Relaxed surfaces of NaSiTe2 (P-1)

Miller indices refer to the conventional cell with roughly a = 7.6 Å, b = 9.6 Å, c = 11.7 Å, alpha = 73.1°, beta = 78.0°, gamma = 71.5°. A slab's termination, or an adsorbate's site, needn't be the most stable one. Unless it was free, the lattice is the bulk crystal's, which may come from another functional.

A (102) slab (18 Na, 18 Si and 36 Te atoms), relaxed in r2SCAN+rVV10 with the first 31 atoms held:
72
Lattice="9.495 0 0 -1.3869 17.1478 0 0 0 29.4547" pbc="T T F"
Te 7.936 9.002 12.044
Si 0.669 15.094 12.001
Te 3.524 8.985 12.084
Na 6.499 15.772 12.614
Si 2.717 16.067 12.602
Te 0.866 5.135 12.698
Te 5.691 5.532 12.86
Na 3.768 11.922 13.189
Te 3.233 1.164 13.518
Te 8.058 1.561 13.681
Si 4.82 7.777 13.776
Na 1.038 8.072 13.765
Te -0.399 14.842 14.335
Te 4.012 14.859 14.295
Si 6.868 8.75 14.378
Na 8.035 4.554 14.726
Te 6.368 11.172 15.144
Te 1.572 10.87 15.166
Si 0.474 17.083 15.337
Na 5.632 0.588 15.526
Si -0.093 1.241 15.715
Te 3.508 7.152 15.908
Te 8.304 7.454 15.886
Na 1.841 13.77 16.326
Te 0.78 3.482 16.718
Si 3.008 9.574 16.674
Te 5.864 3.466 16.757
Na -0.656 10.252 17.288
Si 5.056 10.547 17.276
Te 1.818 16.763 17.371
Te 8.031 0.012 17.534
Te 1.371 14.601 6.795
Te 3.107 10.801 7.675
Si 0.894 4.035 7.914
Si 2.811 13.114 8.002
Na 5.662 4.182 8.278
Na 2.814 0.13 8.453
Te 0.756 6.602 8.792
Na -0.843 13.636 8.924
Te 5.817 7.132 8.959
Te 2.977 3.082 9.193
Te 8.308 3.265 9.617
Na 5.336 10.008 9.789
Si 3.782 13.848 10.006
Te 3.866 16.402 10.377
Te -0.79 16.335 10.47
Na 3.225 6.014 10.636
Si 9.017 5.477 10.65
Te 5.882 12.864 10.832
Si 7.077 6.758 11.031
Te 1.547 12.869 11.123
Na 1.022 2.233 11.513
Na 5.982 6.811 17.642
Te 4.264 12.802 18.195
Si 7.258 2.155 18.42
Na 3.072 2.468 18.632
Te -0.766 13.263 18.667
Te 1.923 9.389 19
Te 6.397 9.455 19.039
Si 9.159 3.319 19.057
Si 5.686 4.318 19.361
Na -0.388 16.468 19.597
Te 7.938 5.454 19.773
Te 3.702 5.611 19.752
Si 2.803 11.61 19.997
Si 1.202 13.33 20.076
Te 5.732 1.97 20.389
Na 6.326 12.168 20.579
Te 0.888 2.228 20.826
Na 4.243 8.424 21.011
Te 1.896 15.186 21.345
Te 3.808 11.245 22.187

A (102) slab (30 Na, 30 Si and 60 Te atoms), relaxed in r2SCAN+rVV10 with the first 31 atoms held:
120
Lattice="9.495 0 0 -1.3869 17.1478 0 0 0 38.8018" pbc="T T F"
Te 0.78 3.482 16.718
Si 3.008 9.574 16.674
Te 5.864 3.466 16.757
Na -0.656 10.252 17.288
Si 5.056 10.547 17.276
Te 1.818 16.763 17.371
Te 8.031 0.012 17.534
Na 6.108 6.402 17.863
Te 4.185 12.792 18.192
Na 3.377 2.552 18.438
Te -0.484 13.189 18.355
Si 7.159 2.258 18.45
Te 1.941 9.322 19.008
Te 6.352 9.339 18.969
Si 9.208 3.23 19.051
Na -0.507 16.182 19.399
Te 3.912 5.351 19.839
Te 8.708 5.652 19.818
Si 2.814 11.563 20.011
Na 6.584 12.216 20.2
Si 0.86 12.869 20.389
Te 5.847 1.632 20.581
Te 1.149 1.934 20.56
Na 4.181 8.25 21
Si 5.348 4.054 21.348
Te 1.733 15.11 21.391
Te 6.816 15.094 21.431
Si 7.396 5.027 21.949
Na 1.683 4.732 21.961
Te 4.158 11.243 22.045
Te -0.512 11.64 22.207
Te 1.321 14.608 6.817
Te 2.911 10.784 7.777
Si 0.857 4.058 7.938
Si 2.718 13.118 8.066
Na 5.661 4.17 8.282
Na 2.795 0.13 8.462
Te 0.725 6.622 8.809
Te 5.852 7.126 8.932
Na -0.823 13.604 8.992
Te 2.955 3.091 9.174
Te 8.303 3.283 9.657
Na 5.226 9.983 9.762
Si 3.708 13.859 10.059
Te 3.791 16.413 10.439
Te -0.752 16.313 10.507
Na 3.236 6.032 10.568
Si 9.028 5.491 10.698
Te 5.841 12.844 10.778
Si 7.058 6.758 11.041
Te 1.541 12.878 11.254
Na 1.022 2.209 11.519
Te 7.828 9.051 12.016
Te 3.434 8.952 12.071
Si 0.668 15.114 12.116
Na 6.422 15.675 12.439
Te 0.962 5.138 12.697
Si 2.671 16.126 12.709
Te 5.602 5.534 12.828
Na 3.932 11.836 13.198
Te 3.208 1.226 13.58
Te 8.107 1.543 13.631
Si 4.757 7.765 13.748
Na 0.953 8.071 13.693
Si 6.813 8.735 14.341
Te 4.066 14.852 14.281
Te -0.466 14.874 14.4
Na 8.049 4.572 14.598
Te 1.598 10.886 15.17
Te 6.386 11.167 15.173
Si 0.446 17.11 15.362
Na 5.666 0.593 15.492
Si 9.376 1.253 15.699
Te 3.477 7.159 15.923
Te 8.265 7.452 15.859
Na 1.86 13.785 16.282
Na 8.444 0.888 22.485
Te 6.542 7.272 22.894
Si 8.122 13.887 23.107
Na 4.321 14.196 23.085
Te 1.72 7.712 23.169
Te 8.664 3.779 23.648
Te 4.278 3.784 23.688
Si 0.678 14.858 23.709
Na 1.881 10.73 24.099
Te 1.595 0.132 24.488
Te 4.927 17.021 24.57
Si 5.161 6.01 24.659
Na 8.856 6.513 24.979
Si 3.217 7.287 25.072
Te 6.784 13.266 25.226
Te 2.114 13.601 25.261
Na 6.5 2.724 25.761
Si 6.372 15.686 26.04
Te 4.032 9.48 26.181
Te -0.331 9.465 26.377
Na 2.677 16.442 26.641
Si -1.067 16.67 26.631
Te 6.407 5.66 26.76
Te 1.948 5.814 26.806
Na -0.206 12.775 27.086
Te 9.008 1.742 27.595
Si 1.101 7.927 27.844
Na 6.384 8.481 28.083
Te 3.952 2.153 28.151
Te 5.28 15.443 28.351
Te 0.246 15.509 28.372
Si 2.955 9.167 28.521
Si -0.455 10.197 28.905
Na 4.302 5.275 29.038
Te 1.792 11.317 29.286
Te 7.084 11.554 29.283
Si 7.559 0.494 29.38
Si 5.973 2.217 29.489
Te -0.427 7.781 29.83
Na 1.557 1.022 30
Te 4.234 8.116 30.274
Na 7.6 14.438 30.364
Te 6.754 4.107 30.655
Te 8.539 0.095 31.575

A (011) slab (12 Na, 12 Si and 24 Te atoms), relaxed in r2SCAN+rVV10 with the first 20 atoms held:
48
Lattice="7.6016 0 0 0.5976 12.7592 0 0 0 30.277" pbc="T T F"
Si 2.12 3.135 11.759
Si 1.867 6.727 12.516
Si 1.947 10.587 12.475
Te 0.658 12.756 13.009
Te 4.016 2.363 13.12
Te 0.531 4.62 13.162
Te 4.183 6.586 13.302
Te 4.258 10.693 13.292
Te 0.506 8.691 13.49
Na 2.593 0.325 15.021
Na 2.922 4.479 15.256
Na 3.252 8.633 15.49
Te 5.339 0.268 17.021
Te 1.661 2.372 17.21
Te 2.184 11.025 17.219
Te 5.313 4.339 17.349
Te 1.828 6.596 17.391
Te 5.784 8.962 17.502
Si 3.978 2.231 17.995
Si 4.495 11.13 18.036
Na 8.01 12.698 7.734
Na 0.373 4.181 8.073
Te 3.072 8.558 9.216
Te 6.909 6.616 9.294
Te 6.924 10.533 9.349
Te 2.96 12.621 9.485
Te 6.457 2.11 9.559
Te 2.921 4.502 9.681
Si 1.643 10.472 10.147
Si 1.594 6.687 10.184
Si 0.809 1.341 10.932
Na 5.56 12.672 11.334
Na 5.584 4.576 11.379
Na 5.551 8.592 11.382
Si 3.743 5.85 18.743
Na 0.248 0.32 19.218
Na 0.226 4.435 19.194
Na 0.88 9.057 19.237
Si 5.044 7.643 19.622
Si 4.234 2.258 20.329
Si 4.813 11.205 20.374
Te 2.935 4.454 20.794
Te 6.984 6.91 20.931
Te 3.47 9.097 21.003
Te 6.506 2.37 21.224
Te 7.08 11.095 21.188
Te 2.76 0.389 21.259
Na 5.475 4.906 22.527

A (120) slab (18 Na, 18 Si and 36 Te atoms), relaxed in r2SCAN+rVV10 with the first 43 atoms held:
72
Lattice="11.6411 0 0 0.3508 15.2419 0 0 0 30.9099" pbc="T T F"
Si 7.859 3.045 11.719
Te 11.197 8.731 11.699
Te 1.639 4.49 12.234
Si 4.161 10.702 12.335
Na 8.452 10.131 12.466
Te 1.933 12.038 12.543
Te 3.918 0.432 13.015
Si 9.431 2.026 13.131
Te 3.733 8.273 13.12
Na 10.783 6.073 13.311
Te 6.191 3.873 13.501
Si 0.493 10.12 13.491
Te 6.006 11.715 13.607
Te 7.991 0.109 14.078
Na 1.472 2.015 14.155
Si 5.764 1.444 14.286
Te 8.285 7.656 14.388
Te 10.368 3.415 14.923
Si 2.065 9.101 14.902
Na 3.603 13.29 14.947
Te 10.389 11.287 15.007
Na 5.721 9.118 15.455
Te 1.053 6.949 15.903
Na 7.839 4.946 15.963
Si 9.377 9.135 16.008
Te 1.074 14.821 15.987
Te 3.157 10.58 16.522
Si 5.328 1.55 16.624
Na 9.619 0.979 16.755
Te 3.1 2.886 16.831
Te 5.436 6.522 17.303
Si 10.949 8.116 17.419
Te 5.251 14.363 17.409
Na 0.66 12.163 17.599
Si 1.66 0.968 17.779
Te 7.709 9.963 17.79
Te 7.173 2.563 17.895
Te 9.509 6.198 18.367
Na 2.99 8.105 18.444
Si 7.281 7.534 18.575
Te 9.803 13.746 18.676
Te 0.245 9.505 19.211
Si 3.583 15.191 19.191
Te 9.705 3.214 7.247
Na 6.99 4.162 8.327
Te 0.541 6.112 8.65
Te 2.201 2.416 9.015
Si 10.52 4.221 9.252
Te 4.593 5.949 9.578
Si 2.43 4.874 9.744
Te 6.959 1.545 10.015
Na 2.3 8.285 10.368
Si 0.329 2.934 10.634
Te 8.798 5.271 10.876
Na 4.406 2.857 11.176
Te 11.149 0.802 11.692
Na 6.59 14.206 11.691
Te 11.519 2.102 19.247
Na 4.91 4.073 19.164
Na 7.28 15.156 19.894
Na 9.306 11.074 20.246
Te 2.625 13.03 20.159
Si 10.918 15.173 20.347
Te 4.253 1.489 20.838
Te 6.981 12.604 21.835
Si 0.832 14.076 21.755
Na 1.46 2.269 21.941
Te 9.021 0.85 22.105
Te 10.998 12.199 22.571
Na 4.447 14.143 22.705
Si 8.884 13.679 23.06
Te 1.724 15.173 23.754

A (111) slab (12 Na, 12 Si and 24 Te atoms), relaxed in r2SCAN+rVV10 with the first 12 atoms held:
48
Lattice="10.1741 0 0 4.8317 11.6023 0 0 0 27.7127" pbc="T T F"
Na 6.156 11.329 13.618
Te 8.621 0.977 13.705
Te 4.931 8.452 13.74
Na 12.223 9.696 13.686
Te 6.854 4.683 13.809
Na 5.597 1.798 13.856
Na 8.013 7.599 13.856
Te 9.172 10.516 13.903
Te 2.574 2.619 14.008
Na 3.803 5.503 14.026
Te 11.095 6.747 13.973
Na 9.871 3.87 14.094
Te 7.521 0.566 7.4
Te 4.623 9.02 7.441
Te 6.021 4.485 7.563
Na 8.772 3.153 7.828
Na 3.559 6.279 7.845
Na 7.063 7.362 7.759
Si 7.209 0.595 9.779
Si 4.304 9.501 9.829
Si 5.662 4.138 9.991
Te 0.779 0.044 10.372
Te 12.015 9.731 10.548
Te 5.035 1.755 10.664
Te 9.593 3.783 10.753
Te 7.601 7.359 10.759
Te 3.75 5.65 10.859
Si 8.918 1.294 11.281
Si 7.36 4.879 11.428
Si 5.111 7.848 11.357
Si 10.917 7.389 16.337
Si 8.663 10.366 16.305
Si 2.157 2.214 16.391
Te 12.291 9.559 16.788
Te 8.447 7.866 16.985
Te 6.402 11.361 16.97
Te 6.078 1.885 17.057
Te 10.341 3.574 17.308
Te 3.995 5.337 17.299
Si 11.675 5.693 17.836
Si 10.398 11.076 17.756
Si 3.813 2.795 17.942
Na 12.638 9.111 19.788
Na 9.066 8.218 19.952
Te 3.136 2.355 20.202
Te 11.411 6.338 20.235
Te 10.287 10.902 20.197
Na 3.98 5.108 20.442

A (010) slab (12 Na, 12 Si and 24 Te atoms), relaxed in r2SCAN+rVV10:
48
Lattice="7.6016 0 0 -2.3246 11.4066 0 0 0 31.7198" pbc="T T F"
Te 2.792 1.591 7.493
Si -0.429 10.645 8.055
Te 1.476 9.082 8.207
Te 6.835 3.247 8.495
Na 0.22 6.221 8.493
Na 5.46 0.397 8.705
Si 1.506 2.82 9.309
Te 2.941 4.917 9.866
Te -1.868 10.757 10.232
Si 1.806 1.336 11.106
Na 5.564 3.478 11.389
Te -0.704 6.332 11.447
Na 0.608 9.193 11.382
Te 4.135 0.664 11.537
Si 1.622 5.711 11.93
Te 2.968 7.689 12.884
Te 0.481 2.124 13.166
Si 1.927 4.193 13.687
Te 4.254 3.702 14.283
Na 5.547 6.552 14.312
Te -0.504 9.312 14.447
Na 3.222 0.699 14.531
Si 1.395 7.831 14.938
Te 0.654 5.414 15.558
Te 3.463 10.965 16.162
Si 2.723 8.548 16.782
Na 3.22 4.273 17.189
Te 4.621 7.066 17.272
Te 2.188 1.27 17.437
Na -1.43 9.826 17.408
Si 4.515 0.779 18.033
Te 5.961 2.848 18.554
Te 1.149 8.689 18.836
Si 2.496 10.668 19.79
Te 2.307 4.308 20.183
Na 0.879 1.494 20.33
Na 3.51 7.186 20.338
Te 4.821 10.047 20.273
Si 4.636 3.636 20.613
Te 5.985 5.622 21.488
Te 3.501 0.055 21.854
Si 4.936 2.152 22.411
Na 0.982 4.575 23.014
Te 7.209 1.726 23.225
Na 3.897 10.158 23.226
Te 2.641 7.297 23.513
Si 4.546 5.733 23.664
Te 3.65 3.381 24.227

A (12-1) slab (18 Na, 18 Si and 36 Te atoms), relaxed in r2SCAN+rVV10 with the first 40 atoms held:
72
Lattice="15.1209 0 0 6.444 13.8171 0 0 0 29.4763" pbc="T T F"
Si 5.181 0.919 11.714
Si 11.912 6.356 12.275
Te 17.917 8.789 12.656
Te 6.436 10.799 12.738
Te 17.703 12.996 12.698
Te 7.186 1.643 12.922
Te 14.856 1.728 12.912
Te 3.204 4.168 12.868
Te 14.286 6.412 12.912
Te 14.201 10.775 12.922
Te 10.162 13.019 12.967
Te 10.784 4.192 13.136
Te 6.93 6.388 13.097
Te 10.57 8.398 13.178
Si 16.575 10.831 13.56
Si 1.741 2.451 14.12
Si 8.813 7.066 14.515
Na 20.268 13.025 14.528
Na 5.956 3.9 14.738
Na 13.517 3.9 14.738
Na 5.323 8.612 14.694
Na 13.033 13.004 14.782
Na 13.209 8.591 14.948
Si 3.099 0.734 14.961
Si 10.171 5.348 15.357
Si 16.902 10.785 15.917
Te 16.249 3.608 16.34
Te 7.786 13.218 16.298
Te 4.982 1.411 16.38
Te 8.194 8.597 16.51
Te 12.747 1.387 16.564
Te 8.708 3.632 16.609
Te 12.177 6.072 16.564
Te 4.726 6.157 16.554
Te 19.276 10.842 16.554
Te 11.92 10.818 16.739
Te 15.774 8.621 16.779
Te 15.56 12.828 16.821
Si 15.121 1.443 17.202
Si 6.731 6.88 17.762
Na 10.683 0.13 7.864
Te 16.49 11.094 8.966
Te 19.877 13.63 9.207
Te 2.215 2.154 9.288
Te 6.157 0.055 9.538
Te 9.71 2.483 9.585
Te 5.881 4.087 9.836
Si 18.425 11.971 10.174
Si 7.423 2.167 10.293
Si 3.941 2.751 10.881
Na 15.179 8.684 10.918
Na 9.109 5.572 10.963
Na 15.116 13.029 11.032
Na 7.461 13.526 10.986
Na 15.552 4.076 11.111
Si 19.363 10.717 11.862
Si 14.114 10.899 17.615
Na 11.481 3.724 18.365
Na 18.361 8.588 18.444
Na 2.803 2.227 18.513
Na 10.896 8.09 18.49
Si 7.971 5.048 18.595
Na 18.298 12.933 18.559
Si 4.49 5.633 19.184
Si 15.053 9.646 19.303
Te 6.032 3.713 19.64
Te 17.323 5.317 19.891
Te 5.755 7.745 19.939
Te 9.698 5.645 20.189
Te 13.6 7.986 20.269
Te 16.987 10.523 20.51
Na 16.35 7.669 21.612

A (12-1) slab (30 Na, 30 Si and 60 Te atoms), relaxed in r2SCAN+rVV10 with the first 40 atoms held:
120
Lattice="15.1209 0 0 6.444 13.8171 0 0 0 36.7605" pbc="T T F"
Si 10.171 5.348 15.357
Si 16.902 10.785 15.917
Te 16.249 3.608 16.34
Te 7.786 13.218 16.298
Te 4.982 1.411 16.38
Te 8.194 8.597 16.51
Te 12.747 1.387 16.564
Te 8.708 3.632 16.609
Te 12.177 6.072 16.564
Te 4.726 6.157 16.554
Te 19.276 10.842 16.554
Te 11.92 10.818 16.739
Te 15.774 8.621 16.779
Te 15.56 12.828 16.821
Si 15.121 1.443 17.202
Si 6.731 6.88 17.762
Na 3.693 3.637 18.17
Si 13.803 11.495 18.158
Na 10.313 13.042 18.336
Na 11.58 3.616 18.424
Na 10.946 8.329 18.38
Na 18.507 8.329 18.38
Si 8.089 5.163 18.603
Na 18.199 13.02 18.59
Si 15.162 9.777 18.999
Si 15.448 1.397 19.559
Te 6.333 3.83 19.94
Te 9.972 5.84 20.022
Te 6.118 8.037 19.982
Te 2.701 1.454 20.197
Te 17.737 5.816 20.206
Te 17.167 10.501 20.207
Te 9.716 10.586 20.196
Te 13.184 13.026 20.152
Te 13.698 8.061 20.251
Te 10.466 1.43 20.381
Te 20.764 13.05 20.421
Te 14.106 3.44 20.463
Si 4.991 5.873 20.844
Si 11.721 11.31 21.404
Na 10.58 0.102 7.659
Te 16.419 11.081 8.76
Te 19.841 13.553 8.859
Te 2.079 2.155 9.265
Te 9.493 2.357 9.414
Te 12.401 13.721 9.63
Si 18.53 11.764 9.741
Te 5.687 4.011 9.755
Si 7.221 2.071 10.208
Na 15.179 8.829 10.812
Si 3.775 2.732 10.901
Na 8.856 5.187 10.924
Na 7.331 13.53 10.856
Na 15.448 4.044 11.002
Na 15.225 13.124 10.997
Si 4.963 0.874 11.753
Si 11.568 6.253 11.805
Si 19.27 10.929 11.782
Te 6.492 10.857 12.332
Te 14.084 6.412 12.378
Te 17.883 8.944 12.585
Te 7.125 1.74 12.791
Te 17.804 12.879 12.784
Te 14.837 1.712 12.921
Te 3.167 4.198 12.935
Te 14.141 10.872 12.88
Te 6.989 6.408 13.011
Te 10.096 12.97 13.041
Te 10.717 4.082 13.249
Te 10.552 8.373 13.166
Si 16.48 10.841 13.616
Si 1.713 2.464 14.129
Si 8.845 7.082 14.486
Na 20.386 12.972 14.54
Na 13.518 4.057 14.614
Na 5.457 8.656 14.595
Na 6.028 4.034 14.743
Na 13.189 8.454 14.809
Na 13 12.965 14.844
Si 3.062 0.753 14.987
Si 12.386 2.088 21.774
Na 8.893 3.693 21.917
Na 8.703 8.204 21.952
Na 15.864 12.624 22.018
Na 8.375 12.601 22.146
Na 16.627 3.685 22.221
Na 16.435 8.001 22.165
Si 13.048 9.576 22.274
Si 13.736 0.377 22.632
Si 5.412 5.816 23.145
Te 11.176 12.576 23.511
Te 11.34 8.285 23.594
Te 11.797 3.688 23.719
Te 14.903 10.25 23.75
Te 0.611 1.129 23.84
Te 18.725 12.46 23.826
Te 7.751 5.786 23.88
Te 8.324 1.1 23.969
Te 4.088 3.779 23.976
Te 4.01 7.714 24.176
Te 15.401 5.801 24.429
Te 7.809 10.246 24.383
Si 10.486 1.966 25.008
Si 17.744 5.729 24.979
Si 10.324 10.405 24.956
Na 6.667 3.534 25.764
Na 13.036 11.47 25.836
Na 6.444 12.613 25.758
Si 11.674 0.109 25.859
Na 14.561 3.128 25.904
Na 6.714 7.829 25.949
Si 8.227 0.77 26.552
Si 3.363 4.894 27.019
Te 16.205 12.647 27.006
Te 9.492 2.936 27.13
Te 5.955 0.484 27.346
Te 13.37 0.686 27.495
Te 2.052 3.104 27.901
Te 5.473 5.577 28.001
Na 4.868 2.738 29.101

A (112) slab (18 Na, 18 Si and 36 Te atoms), relaxed in r2SCAN+rVV10 with the first 33 atoms held:
72
Lattice="10.1741 0 0 -1.8461 15.0537 0 0 0 30.244" pbc="T T F"
Na 8.635 9.864 11.893
Te 6.409 3.403 12.129
Te 5.753 11.011 12.378
Si 7.02 5.87 12.623
Na 2.671 11.831 12.638
Si 0.168 2.738 12.653
Te -0.411 12.651 12.897
Te 0.779 5.206 13.146
Na 6.881 13.799 13.382
Te 3.83 14.446 13.929
Na 2.659 0.25 14.02
Te 5.06 6.766 14.04
Si 8.712 5.854 14.247
Te 9.956 1.343 14.633
Te 8.896 8.39 14.666
Si 5.59 10.612 14.799
Na 6.933 2.02 15.122
Si 6.43 8.481 15.445
Te 3.91 2.697 15.611
Te 3.123 10.703 15.578
Si 3.308 13.24 15.997
Na 1.033 3.79 16.224
Te 6.959 12.327 16.204
Te 8.19 4.647 16.315
Na 5.139 5.294 16.862
Te 1.067 13.888 17.098
Te 2.257 6.442 17.347
Si 3.524 1.301 17.591
Na -0.825 7.262 17.606
Si 5 13.223 17.621
Te 6.267 8.082 17.866
Te 7.457 0.636 18.115
Na 3.385 9.23 18.351
Si 3.236 7.228 7.091
Te 2.189 9.514 7.229
Te 1.42 0.418 7.403
Na 8.704 1.16 7.525
Na 1.854 3.284 8.355
Te 9.003 3.914 8.858
Te -1.153 11.25 9.013
Te 3.201 5.921 9.214
Na 6.083 4.896 9.254
Si 1.268 10.484 9.389
Te 2.251 12.839 9.657
Si 0.914 0.14 9.794
Na 0.233 6.494 10.238
Te 8.562 0.194 10.497
Si -0.158 13.085 10.509
Te 7.391 7.276 10.626
Si 8.639 2.713 11.016
Te 2.147 1.916 11.221
Na 4.511 8.357 11.255
Te 1.516 9.077 11.387
Te 0.332 10.044 18.739
Te 1.549 2.149 18.975
Na 7.548 10.76 19.116
Si 5.2 1.33 19.244
Te 4.632 11.804 19.587
Te 5.338 3.818 19.723
Si 2.029 5.967 19.757
Na 1.574 12.6 20.061
Si 2.838 3.873 20.493
Te -0.393 6.262 20.554
Si 0.577 8.625 20.75
Te -1.449 13.266 20.871
Na 5.815 14.275 21.118
Te 2.987 7.872 21.193
Te 4.746 0.108 21.315
Na 1.799 0.805 21.923
Te 2.298 3.616 22.811
Te -0.376 9.658 22.867
Si -1.436 11.941 22.987
